Relaxed structures from a DFT study of one Co atom on free-standing monolayer 1T-HfSe2 with two Se vacancies, one in each face and as close as they can be

They can include metastable forms and reference structures, such as a clean host or a free molecule. Learned potentials proposed many of the starting structures, and made any amorphous part.

A slab (CoHf16Se30, net moment 1 μB), relaxed in r2SCAN+rVV10:
47
Lattice="15.019 0 0 -7.5095 13.0068 0 0 0 17" pbc="T T F"
Se 4.863 2.813 6.825
Se 0.944 2.654 6.919
Se 12.162 2.722 6.915
Se -0.928 5.96 6.908
Se 2.883 6.004 6.914
Se 10.351 5.981 6.946
Se -2.815 9.231 6.908
Se 0.983 9.243 6.926
Se 8.435 9.179 6.914
Se -4.743 12.504 6.918
Se -0.872 12.508 6.914
Se 8.511 2.756 6.99
Se 6.637 6 6.99
Se 4.762 9.297 6.995
Se 2.918 12.49 6.995
Hf 3.079 1.782 8.217
Hf -0.988 1.762 8.429
Hf 0.97 4.909 8.439
Hf -0.897 8.158 8.429
Hf -6.48 11.278 8.429
Hf -2.777 11.399 8.439
Hf 6.704 1.644 8.521
Hf -2.814 4.936 8.518
Hf 4.771 4.992 8.521
Hf -4.647 8.11 8.518
Hf 2.844 8.151 8.494
Hf 0.967 11.403 8.494
Hf 10.408 1.645 8.575
Hf 8.478 4.9 8.576
Hf 6.625 8.198 8.574
Hf 4.652 11.362 8.632
Co 6.689 12.536 9.474
Se 4.645 0.605 9.95
Se 2.842 3.727 9.95
Se 0.956 7.05 10.015
Se -0.93 10.316 10.015
Se 8.458 0.536 10.098
Se -0.86 3.785 10.053
Se 6.6 3.815 10.093
Se 10.388 3.834 10.106
Se -2.753 7.086 10.054
Se 4.69 7.063 10.097
Se 8.51 7.087 10.106
Se 2.812 10.299 10.139
Se -4.665 10.377 10.053
Se 12.224 0.642 10.175
Se 6.664 10.275 10.174

A slab (CoHf16Se30, net moment 3 μB), relaxed in r2SCAN+rVV10:
47
Lattice="15.019 0 0 -7.5095 13.0068 0 0 0 17" pbc="T T F"
Se 4.819 2.785 6.826
Se 0.9 2.626 6.92
Se 12.117 2.695 6.914
Se -0.971 5.933 6.908
Se 2.839 5.976 6.915
Se 10.306 5.953 6.946
Se 8.391 9.15 6.914
Se -2.86 9.203 6.908
Se 0.939 9.216 6.927
Se -4.787 12.477 6.92
Se -0.916 12.481 6.915
Se 8.466 2.728 6.99
Se 6.593 5.972 6.991
Se 4.718 9.268 6.996
Se 2.874 12.462 6.996
Hf 3.036 1.755 8.22
Hf 13.987 1.736 8.429
Hf 0.926 4.882 8.439
Hf -0.941 8.131 8.429
Hf 8.494 11.249 8.43
Hf -2.821 11.371 8.44
Hf 6.66 1.616 8.522
Hf 12.16 4.908 8.518
Hf 4.728 4.964 8.522
Hf 2.801 8.122 8.495
Hf 10.329 8.081 8.518
Hf 0.923 11.375 8.495
Hf 10.364 1.617 8.575
Hf 8.434 4.872 8.577
Hf 6.58 8.17 8.575
Hf 4.609 11.334 8.633
Co 6.644 12.51 9.473
Se 4.601 0.576 9.952
Se 2.797 3.7 9.952
Se 0.912 7.022 10.015
Se -0.974 10.288 10.016
Se 8.414 0.509 10.099
Se -0.904 3.758 10.053
Se 6.555 3.787 10.094
Se 10.344 3.806 10.106
Se 4.645 7.036 10.098
Se -2.797 7.059 10.054
Se 8.466 7.059 10.106
Se -4.709 10.349 10.053
Se 2.769 10.272 10.139
Se 12.182 0.614 10.174
Se 6.621 10.246 10.174

A slab (CoHf16Se30, net moment 1 μB), relaxed in r2SCAN+rVV10:
47
Lattice="15.019 0 0 -7.5095 13.0068 0 0 0 17" pbc="T T F"
Se 0.866 2.752 6.826
Se -4.695 12.384 6.825
Se 12.196 2.649 6.947
Se 4.718 2.726 6.861
Se -0.98 5.939 6.894
Se 10.283 5.939 6.946
Se 2.84 5.963 6.902
Se -2.858 9.192 6.894
Se 0.93 9.21 6.906
Se 8.39 9.241 6.947
Se -0.928 12.489 6.902
Se 8.46 2.71 6.985
Se 6.575 5.976 6.985
Se 4.688 9.299 7.049
Se 2.886 12.421 7.049
Co 0.842 0.488 7.527
Hf 2.878 1.664 8.368
Hf 0.905 4.827 8.425
Hf -0.948 8.126 8.424
Hf -2.878 11.381 8.424
Hf 6.563 1.623 8.505
Hf 4.685 4.876 8.505
Hf 12.177 4.917 8.482
Hf 2.759 8.034 8.478
Hf 10.344 8.09 8.482
Hf 0.826 11.382 8.478
Hf 10.307 1.627 8.561
Hf -1.008 1.748 8.571
Hf 8.427 4.868 8.571
Hf 6.56 8.117 8.561
Hf -6.502 11.263 8.571
Hf 4.451 11.244 8.783
Se 4.612 0.536 10.004
Se 2.768 3.73 10.004
Se 0.892 7.025 10.009
Se -0.981 10.271 10.009
Se 8.403 0.517 10.085
Se 12.273 0.522 10.081
Se -0.904 3.847 10.085
Se 6.547 3.783 10.073
Se 10.346 3.795 10.092
Se -2.821 7.045 10.053
Se 4.647 7.022 10.085
Se 8.458 7.066 10.092
Se -4.632 10.303 10.085
Se 6.586 10.372 10.081
Se 2.667 10.213 10.175

A slab (Hf16Se30), relaxed in r2SCAN+rVV10:
46
Lattice="15.019 0 0 -7.5095 13.0068 0 0 0 17" pbc="T T F"
Se 4.817 2.787 6.831
Se 0.886 2.62 6.926
Se -0.972 5.939 6.892
Se 10.289 5.945 6.939
Se 2.851 5.964 6.891
Se -2.857 9.203 6.891
Se 0.94 9.22 6.893
Se -4.806 12.473 6.926
Se -0.924 12.503 6.891
Se 8.49 2.722 7
Se 12.199 2.666 6.957
Se 6.598 6 6.999
Se 8.404 9.239 6.958
Se 4.718 9.301 7.04
Se 2.9 12.45 7.04
Hf 3.008 1.743 8.233
Hf 0.947 4.894 8.41
Hf -0.948 8.13 8.406
Hf -2.803 11.388 8.408
Hf 6.633 1.644 8.535
Hf -1.006 1.749 8.499
Hf 4.736 4.93 8.534
Hf 12.17 4.933 8.503
Hf 2.776 8.084 8.466
Hf 10.352 8.08 8.503
Hf -6.503 11.268 8.501
Hf 0.875 11.377 8.466
Hf 10.311 1.629 8.592
Hf 8.45 4.884 8.595
Hf 6.562 8.123 8.592
Hf 4.498 11.274 8.762
Se 4.599 0.562 9.956
Se 2.782 3.711 9.957
Se -0.901 3.774 10.044
Se 0.908 7.016 10.002
Se -4.696 10.347 10.044
Se -0.986 10.294 10.001
Se 8.427 0.511 10.11
Se 12.302 0.539 10.069
Se 6.56 3.793 10.114
Se 10.36 3.808 10.113
Se -2.788 7.067 10.068
Se 4.652 7.051 10.11
Se 8.473 7.076 10.113
Se 6.613 10.393 10.07
Se 2.689 10.229 10.169
